Relaxed structures: Fm-3m K2Te(111) on I-42d CuInS2(103)

4 cells of K2Te(111) on 2 of CuInS2(103), with [10-1] along [010]; the film is strained by −0.2% and −4.4% in the plane and +2.0% along its normal. The learned potential PET-MAD placed the film on the substrate, for up to three pairs of terminations. DFT then relaxed up to 6 Å on each side of the interface, with the rest of the substrate held and the rest of the film rigid, and the same atoms of each slab alone.

The interface (32 Cu, 32 In, 32 K, 64 S and 16 Te atoms), relaxed in r2SCAN+rVV10:
176
Lattice="5.4971 0 0 0 19.8802 0 0 0 56" pbc="T T F"
S 1.48 9.697 6.826
S 4.228 19.637 6.826
Cu 2.813 1.105 7.611
S 1.555 6.146 7.6
Cu 0.065 11.045 7.611
S 4.303 16.087 7.6
Cu 0.409 8.055 7.947
Cu 3.158 17.995 7.947
In 0.388 4.387 8.628
In 3.136 14.327 8.628
S 1.416 2.138 8.828
S 4.165 12.078 8.828
In 5.398 0.118 8.924
In 2.65 10.058 8.924
S 4.122 8.059 9.329
S 1.374 17.999 9.329
Cu 2.554 6.288 9.636
Cu 5.303 16.228 9.636
S 3.955 4.421 10.168
S 1.206 14.361 10.168
Cu 2.846 2.458 10.632
Cu 0.097 12.398 10.632
S 4.157 0.634 11.052
S 1.408 10.574 11.052
In 5.477 8.569 11.335
In 2.728 18.509 11.335
S 1.538 6.65 11.702
S 4.286 16.59 11.702
In 0 4.74 12.118
In 2.748 14.681 12.118
S 1.374 2.693 12.412
S 4.123 12.633 12.412
Cu 0 0.91 12.885
Cu 2.748 10.85 12.885
S 3.963 8.935 13.269
S 1.215 18.875 13.269
Cu 2.748 7.02 13.653
Cu 0 16.96 13.653
S 4.123 5.238 14.126
S 1.374 15.178 14.126
In 2.748 3.19 14.42
In 0 13.13 14.42
S 4.282 1.275 14.804
S 1.534 11.215 14.804
In 0 9.3 15.188
In 2.748 19.241 15.188
S 1.374 7.253 15.482
S 4.123 17.193 15.482
Cu 0 5.47 15.955
Cu 2.748 15.41 15.955
S 1.215 3.555 16.339
S 3.963 13.495 16.339
Cu 0 1.64 16.723
Cu 2.748 11.58 16.723
S 4.123 9.798 17.195
S 1.374 19.738 17.195
In 2.748 7.75 17.49
In 0 17.69 17.49
S 4.282 5.835 17.874
S 1.534 15.775 17.874
In 2.748 3.92 18.258
In 0 13.86 18.258
S 4.123 1.873 18.552
S 1.374 11.813 18.552
Cu 2.748 0.09 19.025
Cu 0 10.03 19.025
S 1.215 8.115 19.409
S 3.963 18.055 19.409
Cu 0 6.2 19.793
Cu 2.748 16.14 19.793
S 1.374 4.418 20.265
S 4.123 14.358 20.265
In 0 2.37 20.56
In 2.748 12.31 20.56
S 1.534 0.455 20.944
S 4.282 10.395 20.944
In 2.748 8.48 21.327
In 0 18.42 21.327
S 4.123 6.433 21.622
S 1.374 16.373 21.622
Cu 2.748 4.65 22.095
Cu 0 14.59 22.095
S 3.963 2.735 22.479
S 1.215 12.675 22.479
Cu 2.748 0.82 22.862
Cu 0 10.76 22.862
S 1.374 8.978 23.335
S 4.123 18.918 23.335
In 0 6.93 23.63
In 2.748 16.87 23.63
S 1.534 5.015 24.014
S 4.282 14.955 24.014
In 0 3.1 24.397
In 2.748 13.04 24.397
S 1.374 1.053 24.692
S 4.123 10.993 24.692
Cu 2.748 9.21 25.165
Cu 0 19.15 25.165
S 3.964 7.298 25.549
S 1.223 17.237 25.537
Cu 2.731 5.397 25.986
Cu 0.009 15.325 25.962
S 4.072 3.56 26.408
S 1.325 13.469 26.421
In 2.606 1.576 26.805
In 5.34 11.484 26.832
S 1.541 9.669 27.003
S 4.29 19.637 27.013
In 0.066 7.788 27.438
In 2.847 17.736 27.417
S 1.127 5.517 27.676
S 3.903 15.46 27.664
Cu 5.297 3.695 28.39
Cu 2.571 13.665 28.395
S 1.204 1.909 28.793
S 3.974 11.871 28.85
In 0.558 15.623 28.794
Cu 5.301 0.108 29.049
In 3.172 5.758 28.951
Cu 2.659 9.973 28.992
S 1.144 17.952 29.154
S 3.995 8.009 29.302
S 4.208 4.115 30.357
S 1.567 14.137 30.417
S 1.145 9.845 30.675
S 4.011 0.063 30.883
In 2.741 2.13 30.911
In 0.237 12.051 30.875
K 1.284 19.179 31.857
K 3.778 9.562 31.983
K 0.64 6.023 32.064
K 4.359 15.727 32.313
Te 1.188 2.486 33.184
Te 4.871 12.384 33.494
Te 3.356 7.056 33.916
Te 1.634 16.98 34.117
K 4.395 19.21 34.42
K 3.756 3.958 34.81
K 0.592 8.973 34.81
K 2.195 13.868 34.932
K 0.219 2.138 37.226
K 2.968 7.108 37.226
K 0.219 12.078 37.226
K 2.968 17.048 37.226
Te 2.967 3.825 38.457
Te 0.219 8.795 38.457
Te 2.967 13.765 38.457
Te 0.219 18.735 38.457
K 2.966 0.541 39.688
K 0.217 5.511 39.688
K 2.966 10.481 39.688
K 0.217 15.451 39.688
K 2.968 3.794 42.016
K 0.219 8.764 42.016
K 2.968 13.735 42.016
K 0.219 18.705 42.016
Te 2.967 0.511 43.246
Te 0.219 5.481 43.246
Te 2.967 10.451 43.246
Te 0.219 15.421 43.246
K 0.217 2.198 44.478
K 2.966 7.168 44.478
K 0.217 12.138 44.478
K 2.966 17.108 44.478
K 2.975 0.478 46.78
K 0.227 5.448 46.78
K 2.975 10.418 46.78
K 0.227 15.388 46.78
Te 0.222 2.158 48.05
Te 2.97 7.128 48.05
Te 0.222 12.098 48.05
Te 2.97 17.068 48.05
K 2.969 3.843 49.227
K 0.22 8.813 49.227
K 2.969 13.783 49.227
K 0.22 18.753 49.227

The strained slab of Fm-3m K2Te(111) alone (32 K and 16 Te atoms), relaxed in r2SCAN+rVV10:
48
Lattice="5.4971 0 0 0 19.8802 0 0 0 30.24" pbc="T T F"
K 2.971 0.537 6.74
K 0.213 5.51 6.762
K 2.957 10.474 6.755
K 0.214 15.443 6.77
Te 0.217 2.212 7.93
Te 2.962 7.184 7.945
Te 0.209 12.148 7.938
Te 2.965 17.122 7.944
K 2.965 3.895 9.209
K 0.214 8.867 9.212
K 2.958 13.831 9.21
K 0.212 18.81 9.217
K 0.219 2.15 11.5
K 2.967 7.12 11.5
K 0.219 12.09 11.5
K 2.967 17.06 11.5
Te 2.967 3.837 12.731
Te 0.218 8.807 12.731
Te 2.967 13.777 12.731
Te 0.218 18.747 12.731
K 2.966 0.553 13.962
K 0.217 5.523 13.962
K 2.966 10.493 13.962
K 0.217 15.463 13.962
K 2.967 3.807 16.289
K 0.219 8.777 16.289
K 2.967 13.747 16.289
K 0.219 18.717 16.289
Te 2.967 0.524 17.52
Te 0.218 5.494 17.52
Te 2.967 10.464 17.52
Te 0.218 15.434 17.52
K 0.217 2.21 18.752
K 2.966 7.18 18.752
K 0.217 12.15 18.752
K 2.966 17.12 18.752
K 2.975 0.49 21.054
K 0.227 5.46 21.054
K 2.975 10.43 21.054
K 0.227 15.4 21.054
Te 0.222 2.17 22.324
Te 2.97 7.14 22.324
Te 0.222 12.11 22.324
Te 2.97 17.081 22.324
K 2.969 3.855 23.5
K 0.22 8.825 23.5
K 2.969 13.795 23.5
K 0.22 18.765 23.5

The interface (32 Cu, 32 In, 32 K, 64 S and 16 Te atoms), relaxed in r2SCAN+rVV10:
176
Lattice="5.4971 0 0 0 19.8802 0 0 0 56" pbc="T T F"
S 1.615 1.602 6.622
S 4.363 11.542 6.622
S 4.259 7.577 7.436
S 1.511 17.517 7.436
In 3.168 9.812 7.572
In 0.419 19.752 7.572
S 4.051 3.594 8.324
S 1.302 13.534 8.324
Cu 2.523 1.773 8.648
In 3.095 5.795 8.552
Cu 5.271 11.713 8.648
In 0.346 15.735 8.552
S 1.226 9.82 9.126
S 3.974 19.76 9.126
Cu 5.376 7.92 9.418
Cu 2.628 17.86 9.418
S 1.232 6.123 10.078
S 3.981 16.063 10.078
In 5.492 3.933 10.279
In 2.744 13.873 10.279
S 1.545 2.067 10.716
S 4.294 12.007 10.716
In 5.454 0.182 11.088
In 2.705 10.123 11.088
S 4.119 8.098 11.365
S 1.37 18.038 11.365
Cu 2.752 6.288 11.816
Cu 0.004 16.229 11.816
S 3.963 4.375 12.236
S 1.215 14.316 12.236
Cu 2.748 2.46 12.619
Cu 0 12.4 12.619
S 4.123 0.678 13.092
S 1.374 10.618 13.092
In 0 8.57 13.387
In 2.748 18.511 13.387
S 1.534 6.655 13.771
S 4.282 16.595 13.771
In 0 4.74 14.154
In 2.748 14.681 14.154
S 1.374 2.693 14.449
S 4.123 12.633 14.449
Cu 0 0.91 14.922
Cu 2.748 10.85 14.922
S 3.963 8.935 15.306
S 1.215 18.875 15.306
Cu 2.748 7.02 15.689
Cu 0 16.96 15.689
S 4.123 5.238 16.162
S 1.374 15.178 16.162
In 2.748 3.19 16.457
In 0 13.13 16.457
S 4.282 1.275 16.841
S 1.534 11.215 16.841
In 0 9.3 17.224
In 2.748 19.241 17.224
S 1.374 7.253 17.519
S 4.123 17.193 17.519
Cu 0 5.47 17.992
Cu 2.748 15.41 17.992
S 1.215 3.555 18.375
S 3.963 13.495 18.375
Cu 0 1.64 18.759
Cu 2.748 11.58 18.759
S 4.123 9.798 19.232
S 1.374 19.738 19.232
In 2.748 7.75 19.527
In 0 17.69 19.527
S 4.282 5.835 19.91
S 1.534 15.775 19.91
In 2.748 3.92 20.294
In 0 13.86 20.294
S 4.123 1.873 20.589
S 1.374 11.813 20.589
Cu 2.748 0.09 21.062
Cu 0 10.03 21.062
S 1.215 8.115 21.445
S 3.963 18.055 21.445
Cu 0 6.2 21.829
Cu 2.748 16.14 21.829
S 1.374 4.418 22.302
S 4.123 14.358 22.302
In 0 2.37 22.597
In 2.748 12.31 22.597
S 1.534 0.455 22.98
S 4.282 10.395 22.98
In 2.748 8.48 23.364
In 0 18.42 23.364
S 4.123 6.433 23.659
S 1.374 16.373 23.659
Cu 2.748 4.65 24.132
Cu 0 14.59 24.132
S 3.963 2.735 24.515
S 1.215 12.675 24.515
Cu 2.748 0.82 24.899
Cu 0 10.76 24.899
S 1.374 8.978 25.372
S 4.123 18.918 25.372
In 5.477 6.928 25.635
In 2.743 16.852 25.61
S 1.564 5.06 26.065
S 4.278 14.956 26.068
In 0.062 3.092 26.409
In 2.698 13.04 26.487
S 1.415 1.029 26.722
S 4.132 11.026 26.722
Cu 2.732 9.264 27.247
Cu 5.478 19.146 27.278
S 3.989 7.33 27.615
S 1.285 17.233 27.597
Cu 2.597 5.453 28.122
Cu 5.319 15.405 28.118
S 4.149 3.688 28.345
S 1.274 13.572 28.454
In 2.866 1.561 28.72
In 3.464 17.448 28.791
In 5.305 11.512 28.892
In 0.564 7.534 28.972
S 1.584 9.74 29.194
S 4.502 19.63 29.359
Cu 0.511 3.851 29.574
Cu 3.105 13.788 29.763
S 4.254 15.639 30.15
S 1.559 5.722 30.153
S 1.441 2.068 30.56
S 3.889 11.974 30.822
Cu 0.185 0.365 31.225
Cu 2.231 10.59 31.278
K 3.565 7.657 32.031
K 0.63 13.767 32.176
K 3.239 17.938 32.42
K 0.673 3.634 32.911
Te 0.96 9.756 33.252
Te 0.417 19.727 33.67
Te 3.33 14.905 33.975
Te 3.458 5.028 34.106
K 3.652 11.558 34.496
K 3.259 1.655 34.936
K 0.738 6.799 35.12
K 0.58 16.521 35.148
K 3.437 4.901 37.395
K 0.689 9.871 37.395
K 3.437 14.841 37.395
K 0.689 19.811 37.395
Te 3.437 1.618 38.626
Te 0.688 6.588 38.626
Te 3.437 11.558 38.626
Te 0.688 16.528 38.626
K 0.687 3.304 39.858
K 3.435 8.274 39.858
K 0.687 13.244 39.858
K 3.435 18.214 39.858
K 3.437 1.588 42.185
K 0.689 6.558 42.185
K 3.437 11.528 42.185
K 0.689 16.498 42.185
Te 0.688 3.274 43.416
Te 3.437 8.245 43.416
Te 0.688 13.215 43.416
Te 3.437 18.185 43.416
K 3.435 4.961 44.648
K 0.687 9.931 44.648
K 3.435 14.901 44.648
K 0.687 19.871 44.648
K 0.696 3.241 46.95
K 3.445 8.211 46.95
K 0.696 13.181 46.95
K 3.445 18.151 46.95
Te 3.44 4.921 48.219
Te 0.691 9.891 48.219
Te 3.44 14.861 48.219
Te 0.691 19.831 48.219
K 3.438 1.636 49.396
K 0.69 6.606 49.396
K 3.438 11.576 49.396
K 0.69 16.546 49.396
